Relaxed structures: Pm-3m ScPt3(100) on Fd-3m C(100)

2 cells of ScPt3(100) on 5 of C(100), with [01-1] along [01-3]; the film is strained by +0.1% and +0.1% in the plane and +0.1% along its normal. The learned potential PET-MAD placed the film on the substrate, for up to three pairs of terminations. DFT then relaxed up to 6 Å on each side of the interface, with the rest of the substrate held and the rest of the film rigid, and the same atoms of each slab alone.

The strained slab of Pm-3m ScPt3(100) alone (18 Pt and 6 Sc atoms), relaxed in r2SCAN+rVV10:
24
Lattice="2.5165 5.0329 0 -5.0329 2.5165 0 0 0 23.04" pbc="T T F"
Pt 1.111 2.514 6.69
Sc -1.405 3.772 6.653
Sc 2.369 5.03 6.653
Pt -0.147 6.288 6.69
Pt -0.776 1.885 8.619
Pt -3.292 3.143 8.619
Pt 0.482 4.401 8.619
Pt -2.034 5.659 8.619
Pt 1.111 2.514 10.597
Sc -1.405 3.772 10.591
Sc 2.369 5.03 10.591
Pt -0.147 6.288 10.597
Pt -0.776 1.885 12.564
Pt -3.293 3.142 12.562
Pt 0.482 4.401 12.562
Pt -2.034 5.659 12.564
Pt 1.111 2.513 14.524
Pt -0.148 6.288 14.524
Sc -1.403 3.773 14.585
Sc 2.372 5.031 14.585
Pt -0.775 1.884 16.437
Pt -3.292 3.142 16.436
Pt 0.482 4.4 16.436
Pt -2.033 5.659 16.437

The strained slab of Pm-3m ScPt3(100) alone (18 Pt and 6 Sc atoms), relaxed in r2SCAN+rVV10:
24
Lattice="2.5165 5.0329 0 -5.0329 2.5165 0 0 0 23.04" pbc="T T F"
Pt -1.266 3.085 6.573
Pt -3.782 4.343 6.573
Pt -0.008 5.601 6.573
Pt -2.524 6.86 6.573
Sc -0.637 1.198 8.455
Pt -3.153 2.456 8.487
Pt 0.621 3.714 8.487
Sc -1.895 4.972 8.455
Pt -1.266 3.085 10.463
Pt -3.783 4.343 10.463
Pt -0.008 5.602 10.463
Pt -2.524 6.86 10.463
Sc -0.638 1.197 12.429
Pt -3.152 2.457 12.429
Pt 0.622 3.715 12.429
Sc -1.896 4.971 12.429
Pt -1.263 3.086 14.424
Pt -3.782 4.345 14.423
Pt -0.007 5.603 14.423
Pt -2.521 6.86 14.424
Sc -0.637 1.198 16.438
Pt -3.152 2.458 16.365
Pt 0.623 3.716 16.365
Sc -1.896 4.972 16.438
